Relaxed structures from a DFT study of interstitial H in amorphous In-Zn oxide (In:Zn = 1:5)

They can include metastable forms and reference structures, such as a clean host or a free molecule. Learned potentials proposed many of the starting structures, and made any amorphous part.

A periodic cell (HIn12O78Zn60, charge +1), relaxed in r2SCAN:
151
Lattice="12.2446 0 0 0 12.2446 0 0 0 12.2446" pbc="T T T"
Zn 3.746 5.941 0.048
O 9.222 11.122 0.119
Zn 7.45 10.2 0.468
In 9.595 6.15 0.571
O 5.858 11.149 0.606
Zn 7.743 3.226 0.708
O 3.936 7.872 0.79
In 5.928 1.003 0.942
Zn 11.899 1.607 0.867
O 5.72 3.166 0.993
O 0.652 6.904 1.031
O 0.798 0.05 1.172
O 10.066 8.083 1.213
O 1.026 3.029 1.269
Zn 3.929 11.054 1.321
O 3.893 0.826 1.608
Zn 0.35 4.949 1.648
In 5.752 6.822 1.643
Zn 11.836 8.588 1.626
O 1.275 9.639 1.583
Zn 2.226 7.909 1.656
Zn 2.135 1.54 1.841
O 7.843 6.363 1.933
O 4.087 5.386 2.03
O 10.446 1.172 2.053
O 10.627 5.061 2.108
In 9.634 11.401 2.188
O 7.979 10.027 2.368
Zn 10.235 3.151 2.463
Zn 8.539 8.17 2.466
O 8.297 3.165 2.561
Zn 5.005 3.743 2.739
O 11.117 10.049 2.916
O 6.3 0.655 3.056
O 4.461 10.637 3.106
In 0.766 11.136 3.093
Zn 6.455 10.893 3.168
Zn 8.1 4.987 3.336
Zn 2.761 5.721 3.496
O 2.594 7.683 3.542
O 5.746 7.768 3.501
O 2.176 0.455 3.573
O 0.912 5.098 3.594
In 4.262 0.571 3.792
Zn 7.79 1.673 3.761
Zn 4.116 8.878 3.797
Zn 11.067 5.78 3.933
O 8.992 0.102 4.015
Zn 10.674 1.078 4.11
O 4.109 2.688 4.12
O 6.285 4.649 4.053
O 11.087 2.943 4.236
O 8.886 7.952 4.371
Zn 10.513 8.992 4.475
O 12.002 12.196 4.699
Zn 5.543 6.273 4.796
Zn 1.197 8.143 4.754
Zn 0.475 3.785 4.935
O 9.363 5.117 4.868
O 11.65 7.384 4.877
Zn 7.092 8.535 4.883
O 1.267 10.069 4.969
O 6.941 10.415 4.997
Zn 1.43 0.821 5.255
O 3.743 5.59 5.315
O 7.984 2.463 5.557
Zn 8.647 11.23 5.557
Zn 9.819 3.362 5.693
Zn 6.705 3.887 5.749
O 4.166 8.908 5.767
O 4.167 11.845 5.802
In 3.538 3.569 5.933
Zn 8.827 6.654 5.912
O 1.641 2.617 5.994
O 10.192 10.117 6.034
O 6.857 7.013 6.104
Zn 2.79 10.295 6.116
Zn 5.499 10.374 6.239
Zn 12.046 10.86 6.226
O 11.836 4.662 6.513
Zn 3.49 7.189 6.473
O 1.6 7.683 6.676
O 5.285 2.37 6.875
Zn 7.111 1.424 6.984
In 12.04 6.62 6.957
O 0.998 0.01 7.075
Zn 4.172 0.81 7.217
O 10.56 2.232 7.159
O 8.137 12.03 7.247
Zn 0.2 1.743 7.284
O 6.726 4.653 7.523
O 9.996 7.104 7.486
Zn 10.114 9.05 7.639
O 6.229 9.643 7.815
Zn 6.277 6.61 7.914
O 3.364 4.153 8.074
O 11.999 9.755 8.065
O 2.89 10.061 8.142
Zn 9.445 0.98 8.16
Zn 11.326 3.873 8.195
O 4.267 7.018 8.296
Zn 5.25 3.684 8.452
Zn 8.173 3.936 8.569
Zn 4.596 9.017 8.572
Zn 7.75 10.519 8.578
O 7.849 2.076 8.732
In 1.406 8.64 8.667
Zn 1.969 11.732 8.66
O 3.289 0.972 8.817
H 5.998 11.866 8.902
O 0.473 2.706 9.01
O 0.801 6.564 8.952
Zn 2.431 2.751 9.072
Zn 2.828 5.813 9.094
O 9.847 4.553 9.216
Zn 9.409 6.547 9.33
O 9.296 9.646 9.312
O 7.411 6.57 9.535
Zn 11.103 10.737 9.508
O 10.383 0.243 9.651
O 6.594 11.785 9.66
Zn 12.003 1.284 10.165
O 5.918 3.595 10.233
Zn 6.744 1.592 10.271
O 1.197 12.22 10.393
O 5.092 9.181 10.452
Zn 6.437 7.826 10.77
O 1.703 8.563 10.758
Zn 3.091 0.669 10.93
Zn 6.946 5.113 10.877
O 10.419 7.046 10.933
O 2.789 2.669 11.045
Zn 10.38 3.866 11.022
O 2.43 5.545 11.014
Zn 5.27 11.104 10.982
In 0.445 6.725 11.109
O 5.022 1.032 11.2
O 11.588 9.92 11.206
Zn 3.481 8.858 11.434
In 9.726 9.069 11.431
Zn 9.431 0.61 11.473
O 10.834 2.054 11.544
Zn 4.605 3.045 11.597
Zn 1.407 3.803 11.66
O 11.984 4.777 11.673
O 8.628 4.559 11.826
O 3.228 10.912 11.779
O 5.695 6.222 11.863
O 7.777 8.503 11.935
O 7.741 1.489 12.003
In 1.076 10.727 11.957

A periodic cell (HIn12O78Zn60, charge +1), relaxed in HSE06:
151
Lattice="12.2446 0 0 0 12.2446 0 0 0 12.2446" pbc="T T T"
Zn 3.74 5.971 0.048
O 9.246 11.13 0.134
Zn 7.474 10.228 0.469
In 9.584 6.155 0.576
O 5.864 11.156 0.604
Zn 7.733 3.22 0.707
O 3.924 7.874 0.796
In 5.92 1 0.939
Zn 11.899 1.613 0.87
O 5.712 3.152 0.992
O 0.65 6.915 1.017
O 0.792 0.052 1.183
O 10.058 8.079 1.204
O 1.029 3.03 1.27
Zn 3.94 11.069 1.32
O 3.897 0.833 1.612
Zn 0.336 4.96 1.644
Zn 11.829 8.602 1.593
O 1.271 9.655 1.583
In 5.735 6.807 1.656
Zn 2.213 7.923 1.663
Zn 2.13 1.529 1.849
O 7.827 6.372 1.926
O 10.439 1.177 2.045
O 4.086 5.388 2.037
O 10.616 5.072 2.102
In 9.643 11.399 2.19
O 7.986 10.038 2.367
Zn 10.224 3.162 2.474
Zn 8.536 8.178 2.454
O 8.292 3.17 2.559
Zn 5.001 3.74 2.742
O 11.118 10.051 2.908
O 6.292 0.658 3.05
O 4.469 10.638 3.107
In 0.767 11.13 3.095
Zn 6.461 10.9 3.172
Zn 8.093 4.992 3.334
Zn 2.758 5.729 3.508
O 2.587 7.687 3.545
O 5.743 7.758 3.497
O 2.188 0.434 3.568
O 0.907 5.099 3.589
Zn 7.794 1.664 3.748
In 4.264 0.568 3.787
Zn 4.12 8.877 3.795
Zn 11.061 5.783 3.935
O 9 0.099 4.005
Zn 10.687 1.073 4.086
O 4.115 2.678 4.133
O 6.283 4.65 4.057
O 11.081 2.942 4.236
O 8.889 7.952 4.359
Zn 10.517 8.99 4.473
O 12.014 12.197 4.677
Zn 5.551 6.271 4.803
Zn 1.197 8.149 4.765
Zn 0.469 3.788 4.931
O 9.359 5.12 4.868
O 11.651 7.383 4.885
Zn 7.096 8.525 4.867
O 1.268 10.073 4.97
O 6.95 10.404 4.995
Zn 1.442 0.809 5.246
O 3.747 5.581 5.324
O 7.979 2.454 5.548
Zn 8.655 11.227 5.553
Zn 9.808 3.354 5.68
Zn 6.7 3.866 5.744
O 4.168 8.906 5.765
O 4.158 11.854 5.796
In 3.536 3.566 5.932
Zn 8.837 6.665 5.909
O 1.649 2.616 5.971
O 10.207 10.114 6.033
O 6.863 7.018 6.112
Zn 2.795 10.29 6.119
Zn 5.498 10.381 6.219
Zn 12.049 10.869 6.218
O 11.85 4.668 6.518
Zn 3.483 7.191 6.476
O 1.592 7.677 6.685
O 5.28 2.362 6.875
Zn 7.127 1.424 6.986
In 12.044 6.615 6.953
O 0.988 0.022 7.062
Zn 4.168 0.81 7.219
O 10.557 2.241 7.156
O 8.156 12.03 7.243
Zn 0.205 1.764 7.264
O 6.727 4.642 7.516
O 10.015 7.109 7.487
Zn 10.152 9.055 7.648
O 6.194 9.726 7.837
Zn 6.277 6.589 7.915
O 3.365 4.139 8.068
O 12.014 9.771 8.09
O 2.869 10.048 8.141
Zn 9.453 0.983 8.165
Zn 11.317 3.873 8.191
O 4.268 7.016 8.293
Zn 5.254 3.678 8.445
Zn 8.164 3.925 8.579
Zn 4.589 9.021 8.572
Zn 7.769 10.528 8.577
Zn 1.945 11.724 8.649
O 7.847 2.068 8.732
In 1.398 8.633 8.669
O 3.27 0.954 8.812
O 0.796 6.564 8.948
H 6.026 11.796 8.917
O 0.468 2.702 8.997
Zn 2.425 2.74 9.071
Zn 2.825 5.808 9.091
O 9.84 4.548 9.218
Zn 9.41 6.542 9.332
O 9.312 9.641 9.314
O 7.405 6.566 9.54
Zn 11.109 10.733 9.547
O 10.381 0.24 9.658
O 6.612 11.781 9.681
Zn 11.995 1.288 10.154
O 5.928 3.595 10.228
Zn 6.748 1.575 10.274
O 1.177 12.205 10.39
O 5.076 9.175 10.453
O 1.7 8.531 10.741
Zn 6.436 7.833 10.783
Zn 3.085 0.662 10.912
Zn 6.935 5.123 10.893
O 10.418 7.041 10.942
O 2.789 2.661 11.037
Zn 10.384 3.88 11.033
O 2.438 5.536 11.013
Zn 5.277 11.091 10.987
In 0.452 6.717 11.104
O 5.019 1.018 11.199
O 11.592 9.91 11.247
Zn 3.464 8.871 11.439
In 9.73 9.06 11.429
Zn 9.436 0.619 11.487
O 10.842 2.062 11.542
Zn 4.614 3.019 11.579
Zn 1.422 3.805 11.673
O 11.996 4.784 11.673
O 8.627 4.568 11.839
O 3.21 10.912 11.786
O 5.694 6.237 11.882
O 7.784 8.539 11.913
O 7.733 1.484 12.01
In 1.069 10.75 11.972

A periodic cell (HIn12O78Zn60, charge -1), relaxed in r2SCAN:
151
Lattice="12.2446 0 0 0 12.2446 0 0 0 12.2446" pbc="T T T"
O 9.37 11.128 0.173
In 9.92 5.977 0.483
Zn 7.753 3.211 0.717
O 3.879 7.848 0.805
O 5.893 11.166 0.785
Zn 11.834 1.62 0.905
O 5.715 3.182 0.923
In 5.882 1.036 0.955
O 0.734 0.066 1.133
O 0.62 6.885 1.06
O 10.135 7.987 1.07
O 0.952 3.074 1.235
Zn 3.901 11.088 1.351
O 3.849 0.864 1.565
In 5.69 6.763 1.621
Zn 8.291 8.225 1.633
Zn 11.836 8.621 1.604
O 1.281 9.659 1.567
Zn 2.188 7.904 1.696
Zn 2.086 1.603 1.809
O 7.797 6.321 1.813
Zn 0.407 4.971 1.878
O 4.08 5.369 1.961
O 10.41 1.177 2.116
In 9.586 11.37 2.242
O 10.649 5.06 2.253
O 7.983 9.925 2.469
Zn 10.171 3.147 2.562
O 8.231 3.151 2.605
Zn 4.973 3.736 2.69
O 11.125 10.033 2.877
O 6.217 0.681 3.103
Zn 6.385 10.922 3.067
In 0.774 11.16 3.096
O 4.379 10.679 3.162
Zn 7.967 5.005 3.304
O 5.761 7.769 3.441
O 2.045 0.563 3.482
Zn 2.894 5.726 3.527
O 1.175 4.941 3.644
O 2.642 7.686 3.554
In 4.14 0.647 3.79
Zn 7.735 1.64 3.82
Zn 4.146 8.895 3.827
O 3.97 2.762 4.006
Zn 10.505 6.071 3.96
O 8.963 0.073 4.059
O 6.211 4.643 4.076
Zn 7.477 8.605 4.057
Zn 10.695 1.03 4.17
O 9.093 7.626 4.211
O 10.943 2.917 4.334
Zn 10.534 8.922 4.385
O 12.022 12.143 4.73
Zn 5.617 6.315 4.85
O 11.715 7.34 4.84
Zn 1.244 8.163 4.772
Zn 0.317 3.843 4.929
O 9.096 5.033 4.978
O 1.369 10.081 4.972
O 6.958 10.256 4.958
O 3.799 5.635 5.346
Zn 1.578 0.695 5.374
Zn 8.623 11.132 5.568
O 7.797 2.288 5.678
Zn 9.603 3.293 5.738
O 3.53 0.024 5.767
Zn 6.491 3.736 5.79
O 4.211 8.874 5.812
In 3.337 3.61 5.856
O 10.193 9.996 5.941
O 1.497 2.61 5.958
Zn 8.645 6.659 5.98
O 6.781 7.247 6.103
Zn 2.999 10.398 6.067
Zn 12.053 10.802 6.214
Zn 6.084 9.229 6.284
O 11.773 4.687 6.545
Zn 3.477 7.157 6.533
O 1.597 7.672 6.681
O 5.022 2.721 6.767
In 12.008 6.643 6.93
Zn 7.085 1.06 7.05
O 0.765 0.02 7.194
Zn 0.137 1.82 7.231
O 10.466 2.235 7.165
Zn 4.459 0.868 7.265
H 5.84 0.018 7.432
O 9.939 7.079 7.449
O 8.36 11.786 7.36
O 6.716 4.788 7.489
Zn 10.054 9.036 7.603
Zn 6.32 6.773 7.995
O 11.974 9.686 8.005
O 3.183 4.294 8.08
O 6.408 9.157 8.133
O 2.909 10.107 8.135
Zn 9.488 0.917 8.181
Zn 11.189 3.879 8.171
Zn 5.104 3.927 8.379
O 4.202 7.084 8.37
Zn 7.913 3.805 8.635
In 1.421 8.672 8.633
Zn 2.013 11.827 8.561
O 3.252 1.087 8.737
O 7.793 1.909 8.736
Zn 4.54 9.099 8.655
Zn 7.68 10.507 8.763
O 0.736 6.609 8.944
O 0.385 2.764 9.022
Zn 2.355 2.819 9.028
Zn 2.708 5.888 9.098
O 9.667 4.472 9.187
Zn 9.381 6.485 9.274
O 9.359 9.586 9.319
Zn 11.127 10.714 9.441
O 7.436 6.625 9.623
O 10.428 0.214 9.691
Zn 12.035 1.275 10.144
O 5.941 3.717 10.105
Zn 6.85 1.218 10.26
O 7.037 11.459 10.312
O 1.251 0.003 10.371
O 5.048 9.213 10.53
O 1.718 8.539 10.722
Zn 3.088 0.763 10.813
O 10.44 7.034 10.827
Zn 6.453 7.909 10.784
Zn 10.317 3.779 10.914
Zn 6.967 5.16 10.922
O 2.791 2.751 11.03
O 2.316 5.559 11.039
Zn 5.2 11.134 11.005
O 5.047 0.995 11.122
In 0.423 6.76 11.097
O 11.649 9.897 11.15
Zn 4.679 3.058 11.436
In 9.789 9.028 11.351
Zn 9.47 0.602 11.48
O 10.845 2.046 11.536
Zn 3.44 8.872 11.486
Zn 1.333 3.854 11.69
O 11.803 4.838 11.703
O 8.647 4.536 11.85
O 5.652 6.277 11.818
O 3.23 10.916 11.809
In 1.077 10.785 11.942
O 7.774 8.7 11.969
O 7.763 1.458 12.068
Zn 7.499 10.654 12.118
Zn 3.702 5.966 12.235

A periodic cell (HIn12O78Zn60, charge -1), relaxed in HSE06:
151
Lattice="12.2446 0 0 0 12.2446 0 0 0 12.2446" pbc="T T T"
O 9.375 11.134 0.195
In 10.034 5.961 0.443
Zn 7.751 3.221 0.718
O 3.852 7.855 0.806
O 5.893 11.181 0.768
Zn 11.831 1.628 0.917
O 5.716 3.174 0.918
In 5.884 1.039 0.952
O 0.607 6.884 1.038
O 10.133 7.958 1.045
O 0.733 0.079 1.148
O 0.958 3.081 1.233
Zn 3.914 11.109 1.35
O 3.859 0.877 1.563
In 5.652 6.766 1.642
Zn 8.291 8.196 1.597
Zn 11.82 8.649 1.562
O 1.268 9.675 1.566
Zn 2.162 7.914 1.698
Zn 2.088 1.6 1.82
Zn 0.418 4.97 1.905
O 7.719 6.34 1.857
O 4.068 5.371 1.965
O 10.398 1.18 2.111
O 10.658 5.063 2.248
In 9.579 11.355 2.248
O 7.973 9.906 2.446
O 8.224 3.154 2.607
Zn 10.155 3.158 2.582
Zn 4.966 3.736 2.689
O 11.118 10.033 2.871
O 6.214 0.677 3.094
Zn 6.392 10.921 3.084
In 0.771 11.157 3.1
O 4.389 10.682 3.159
Zn 7.941 5.004 3.308
O 2.062 0.537 3.473
Zn 2.894 5.739 3.544
O 5.734 7.771 3.452
O 2.626 7.694 3.551
O 1.188 4.93 3.658
In 4.146 0.642 3.783
Zn 7.736 1.629 3.813
Zn 4.133 8.902 3.833
Zn 10.483 6.086 3.947
O 8.964 0.058 4.048
O 3.966 2.748 4.002
Zn 7.469 8.59 4.028
Zn 10.697 1.022 4.145
O 6.193 4.634 4.091
O 9.095 7.634 4.213
O 10.942 2.908 4.338
Zn 10.538 8.921 4.392
O 12.034 12.151 4.711
O 11.713 7.334 4.843
Zn 1.237 8.168 4.779
Zn 0.313 3.837 4.937
Zn 5.617 6.313 4.853
O 9.093 5.037 4.97
O 1.364 10.085 4.97
O 6.978 10.236 4.955
Zn 1.592 0.696 5.363
O 3.796 5.628 5.358
Zn 8.635 11.118 5.571
O 7.798 2.282 5.668
Zn 9.597 3.288 5.729
O 3.541 0.021 5.753
In 3.346 3.603 5.844
Zn 6.495 3.726 5.8
O 4.206 8.877 5.815
O 10.217 9.997 5.949
O 1.514 2.612 5.951
Zn 8.656 6.666 5.974
O 6.787 7.24 6.107
Zn 2.994 10.401 6.074
Zn 12.059 10.818 6.21
Zn 6.086 9.213 6.274
Zn 3.47 7.162 6.534
O 11.774 4.683 6.555
O 1.585 7.666 6.682
O 5.012 2.722 6.766
In 12.012 6.628 6.918
Zn 7.098 1.058 7.052
O 0.772 0.029 7.178
Zn 0.141 1.828 7.218
O 10.466 2.233 7.165
Zn 4.444 0.872 7.26
H 5.838 0.018 7.426
O 9.96 7.082 7.446
O 8.368 11.786 7.356
O 6.715 4.785 7.491
Zn 10.097 9.036 7.616
Zn 6.323 6.77 7.997
O 11.99 9.709 8.036
O 3.181 4.284 8.083
O 6.4 9.171 8.127
O 2.896 10.097 8.135
Zn 9.487 0.918 8.189
Zn 11.17 3.868 8.171
Zn 5.099 3.947 8.37
O 4.199 7.077 8.365
In 1.416 8.664 8.621
Zn 1.996 11.82 8.56
O 3.244 1.071 8.74
O 7.789 1.898 8.743
Zn 7.873 3.797 8.679
Zn 4.537 9.09 8.652
Zn 7.688 10.504 8.76
O 0.742 6.604 8.928
O 0.38 2.758 9.012
Zn 2.352 2.809 9.025
Zn 2.7 5.88 9.088
O 9.65 4.46 9.194
Zn 9.384 6.475 9.269
O 9.376 9.59 9.324
Zn 11.134 10.713 9.486
O 7.439 6.636 9.626
O 10.424 0.215 9.701
Zn 12.027 1.277 10.135
O 5.965 3.756 10.099
Zn 6.869 1.181 10.268
O 7.05 11.44 10.322
O 1.238 12.241 10.373
O 5.03 9.218 10.528
O 1.718 8.512 10.693
Zn 3.088 0.765 10.805
O 10.475 7.046 10.8
Zn 6.445 7.923 10.788
Zn 10.301 3.767 10.915
O 2.804 2.75 11.023
Zn 6.973 5.199 10.959
O 2.316 5.55 11.039
Zn 5.211 11.127 11.012
O 5.054 0.989 11.117
In 0.447 6.756 11.074
O 11.648 9.902 11.208
In 9.793 9.011 11.337
Zn 4.708 3.038 11.409
Zn 9.48 0.604 11.503
O 10.855 2.047 11.54
Zn 3.42 8.893 11.487
Zn 1.351 3.856 11.7
O 11.795 4.848 11.685
O 5.643 6.307 11.835
O 3.211 10.923 11.816
O 8.665 4.57 11.881
O 7.791 8.707 11.947
In 1.069 10.82 11.962
O 7.763 1.464 12.074
Zn 7.513 10.651 12.133
Zn 3.696 5.991 12.233

A periodic cell (In12O78Zn60), relaxed in r2SCAN:
150
Lattice="12.2446 0 0 0 12.2446 0 0 0 12.2446" pbc="T T T"
Zn 3.705 5.961 0.009
O 9.384 11.146 0.177
In 9.935 6.012 0.496
Zn 7.777 3.214 0.724
O 3.858 7.838 0.818
O 5.899 11.161 0.792
Zn 11.833 1.613 0.929
In 5.904 1.035 0.982
O 5.741 3.182 0.978
O 0.609 6.879 1.088
O 10.136 8.029 1.059
O 0.744 0.067 1.197
O 0.941 3.068 1.298
Zn 3.905 11.094 1.354
O 3.856 0.875 1.595
In 5.683 6.773 1.637
Zn 8.279 8.287 1.568
O 1.266 9.648 1.605
Zn 2.178 7.888 1.728
Zn 11.822 8.615 1.663
O 7.815 6.388 1.766
Zn 2.085 1.595 1.857
Zn 0.399 4.987 1.929
O 4.1 5.355 1.991
O 10.418 1.185 2.149
O 10.628 5.105 2.297
In 9.593 11.396 2.255
O 7.999 9.949 2.468
O 8.277 3.195 2.602
Zn 10.216 3.161 2.597
Zn 5.034 3.744 2.745
O 11.119 10.051 2.925
Zn 6.389 10.92 3.049
O 6.261 0.681 3.113
In 0.778 11.16 3.139
Zn 8.028 5.068 3.21
O 4.384 10.678 3.157
O 5.769 7.808 3.437
O 2.095 0.553 3.541
Zn 2.926 5.704 3.564
O 2.656 7.667 3.583
O 1.194 4.964 3.678
In 4.195 0.616 3.805
Zn 7.765 1.683 3.819
Zn 4.137 8.91 3.842
O 6.27 4.764 4.024
Zn 10.48 6.129 3.979
Zn 7.494 8.639 4.018
O 8.965 0.097 4.084
O 4.133 2.724 4.119
Zn 10.693 1.036 4.207
O 11.057 2.92 4.331
O 9.098 7.67 4.261
Zn 10.517 8.996 4.466
Zn 5.593 6.387 4.843
Zn 1.237 8.129 4.78
O 12.042 12.165 4.773
O 11.685 7.373 4.887
Zn 0.455 3.798 4.966
O 9.03 5.064 5.03
O 1.344 10.054 4.995
O 6.925 10.247 4.951
Zn 1.604 0.689 5.397
O 3.844 5.582 5.389
O 7.936 2.45 5.613
Zn 8.521 11.204 5.602
Zn 6.994 4.124 5.704
Zn 9.806 3.373 5.767
O 4.207 8.815 5.826
O 3.655 12.12 5.773
O 1.642 2.595 6.032
In 3.555 3.543 5.952
Zn 8.662 6.753 6.012
O 10.121 10.098 6.009
Zn 2.954 10.303 6.11
O 6.769 7.22 6.165
Zn 12.054 10.817 6.243
Zn 6.08 9.204 6.285
O 11.723 4.636 6.524
Zn 3.471 7.113 6.556
O 1.594 7.631 6.691
In 12.009 6.593 6.937
Zn 7.004 1.433 7.006
O 5.221 2.357 6.971
O 0.87 0.001 7.202
O 10.518 2.193 7.198
Zn 4.13 0.811 7.299
Zn 0.186 1.783 7.264
O 7.991 11.985 7.301
O 6.731 4.74 7.525
O 9.961 7.096 7.476
Zn 10.053 9.049 7.624
Zn 6.278 6.721 8.028
O 11.979 9.694 8.009
Zn 9.373 0.929 8.139
O 3.335 4.163 8.112
O 6.369 9.218 8.139
Zn 11.259 3.848 8.218
O 2.881 10.06 8.164
Zn 5.243 3.742 8.448
O 4.211 7.036 8.393
Zn 8.02 3.881 8.69
In 1.392 8.615 8.651
Zn 4.522 9.069 8.68
Zn 1.947 11.729 8.694
O 7.787 2.003 8.779
Zn 7.623 10.575 8.751
O 3.241 0.97 8.906
O 0.767 6.528 8.945
O 0.445 2.747 9.04
Zn 2.406 2.767 9.121
Zn 2.763 5.802 9.109
O 9.756 4.505 9.217
Zn 9.395 6.507 9.3
O 9.324 9.671 9.296
Zn 11.119 10.76 9.424
O 10.377 0.252 9.629
O 7.437 6.606 9.627
Zn 11.999 1.278 10.137
O 5.964 3.677 10.217
Zn 6.827 1.302 10.298
O 7.02 11.529 10.307
O 1.185 12.241 10.438
O 5.032 9.228 10.553
O 1.709 8.499 10.735
O 10.466 7.059 10.83
Zn 6.447 7.918 10.782
Zn 3.057 0.716 10.974
Zn 10.331 3.779 10.963
Zn 6.97 5.166 10.97
O 2.336 5.512 11.048
Zn 5.202 11.15 11.011
O 2.779 2.714 11.111
In 0.444 6.729 11.112
O 11.65 9.925 11.107
O 5.042 1.002 11.182
In 9.801 9.06 11.328
Zn 9.461 0.607 11.458
Zn 4.659 3.051 11.526
Zn 3.423 8.875 11.503
O 10.852 2.033 11.551
Zn 1.334 3.841 11.757
O 11.808 4.838 11.753
O 5.654 6.298 11.83
O 3.196 10.936 11.826
O 8.669 4.554 11.865
O 7.782 8.747 11.919
In 1.036 10.777 12
O 7.777 1.466 12.089
Zn 7.511 10.703 12.091

A periodic cell (HIn12O78Zn60, charge +1), relaxed in r2SCAN:
151
Lattice="12.2446 0 0 0 12.2446 0 0 0 12.2446" pbc="T T T"
Zn 3.726 5.932 0.023
O 9.201 11.105 0.092
Zn 7.411 10.188 0.433
O 5.823 11.134 0.43
In 9.584 6.122 0.546
Zn 7.724 3.179 0.662
O 3.926 7.857 0.776
In 5.911 0.968 0.919
Zn 11.905 1.583 0.863
O 5.709 3.137 0.986
O 0.64 6.879 1.025
O 0.794 0.022 1.188
O 10.057 8.058 1.181
O 1.03 2.991 1.278
Zn 3.967 11.036 1.291
O 3.903 0.784 1.645
Zn 0.334 4.919 1.64
In 5.732 6.776 1.632
Zn 2.219 7.874 1.65
Zn 11.825 8.557 1.614
O 1.266 9.606 1.585
Zn 2.146 1.496 1.861
O 7.824 6.335 1.904
O 10.43 1.148 2.023
O 4.072 5.351 2.017
O 10.606 5.043 2.094
In 9.632 11.371 2.154
O 7.96 9.999 2.328
Zn 10.221 3.129 2.433
Zn 8.527 8.144 2.414
O 8.282 3.136 2.522
Zn 5.003 3.708 2.735
O 11.104 10.016 2.898
O 6.307 0.606 3.037
O 4.498 10.596 3.1
In 0.765 11.102 3.095
Zn 6.485 10.871 3.183
Zn 8.096 4.96 3.308
Zn 2.755 5.666 3.503
O 2.581 7.635 3.541
O 5.714 7.712 3.499
O 2.2 0.398 3.605
O 0.896 5.074 3.576
Zn 7.793 1.644 3.73
Zn 4.091 8.84 3.78
In 4.281 0.516 3.858
Zn 11.06 5.754 3.922
O 8.992 0.068 3.977
O 6.287 4.628 4.039
Zn 10.68 1.057 4.074
O 4.164 2.631 4.139
O 11.079 2.925 4.204
O 8.881 7.894 4.321
Zn 10.497 8.95 4.448
O 11.989 12.159 4.678
Zn 5.516 6.221 4.814
Zn 1.194 8.13 4.756
Zn 7.091 8.466 4.795
Zn 0.474 3.76 4.918
O 9.347 5.101 4.853
O 11.645 7.365 4.856
O 1.274 10.051 4.983
O 6.978 10.346 5.006
Zn 1.435 0.747 5.284
O 3.731 5.488 5.318
O 7.992 2.432 5.526
Zn 8.682 11.2 5.519
Zn 9.816 3.352 5.662
Zn 6.697 3.831 5.722
O 4.122 8.851 5.764
Zn 8.8 6.631 5.902
O 1.618 2.577 5.967
In 3.562 3.42 5.975
O 10.179 10.055 6.016
O 4.204 11.844 5.951
O 6.828 7.015 6.116
Zn 2.791 10.319 6.139
Zn 5.447 10.304 6.099
Zn 12.008 10.822 6.215
Zn 3.432 7.1 6.429
O 11.837 4.669 6.486
O 1.573 7.657 6.682
O 5.298 2.274 6.946
In 11.993 6.627 6.94
Zn 7.146 1.416 6.991
O 10.589 2.266 7.126
O 0.916 12.215 7.083
O 8.252 12.067 7.187
Zn 0.224 1.754 7.274
O 6.735 4.597 7.498
O 9.952 7.113 7.479
Zn 4.665 0.501 7.688
Zn 10.019 9.068 7.671
Zn 6.256 6.506 7.904
O 6.079 9.737 7.851
Zn 9.52 1.034 8.135
O 3.354 4.097 8.074
O 11.929 9.708 8.079
O 2.843 10.014 8.149
Zn 11.351 3.89 8.178
O 4.246 6.917 8.254
Zn 5.248 3.634 8.443
H 5.842 10.551 8.378
Zn 8.177 3.908 8.572
Zn 4.44 8.848 8.562
Zn 1.936 11.716 8.636
O 7.895 2.048 8.747
In 1.343 8.614 8.678
Zn 7.789 10.886 8.671
O 3.233 0.91 8.847
O 0.764 6.527 8.947
O 0.468 2.701 9.012
Zn 2.436 2.686 9.066
Zn 2.768 5.742 9.072
O 6.111 11.937 9.128
O 9.855 4.538 9.201
Zn 9.386 6.513 9.316
O 9.183 9.743 9.311
O 7.386 6.546 9.519
Zn 11.11 10.744 9.523
O 10.36 0.235 9.65
Zn 11.99 1.279 10.163
Zn 6.658 1.521 10.173
O 5.904 3.572 10.222
O 5.08 9.185 10.377
O 1.125 12.166 10.38
Zn 6.413 7.82 10.752
O 1.712 8.525 10.755
Zn 5.25 11.193 10.773
Zn 3.05 0.638 10.912
Zn 6.925 5.091 10.868
O 10.396 7.036 10.906
Zn 10.372 3.844 11.006
O 2.406 5.513 11.002
O 2.766 2.641 11.053
In 0.434 6.703 11.108
O 4.993 1.04 11.198
O 11.575 9.87 11.196
Zn 3.497 8.891 11.435
In 9.695 9.057 11.411
Zn 9.407 0.612 11.46
O 10.825 2.04 11.546
Zn 4.586 3.029 11.591
Zn 1.389 3.775 11.662
O 11.966 4.758 11.682
O 8.614 4.533 11.802
O 5.672 6.21 11.84
O 3.193 10.908 11.768
O 7.696 1.452 11.931
O 7.755 8.477 11.924
In 1.056 10.7 11.962
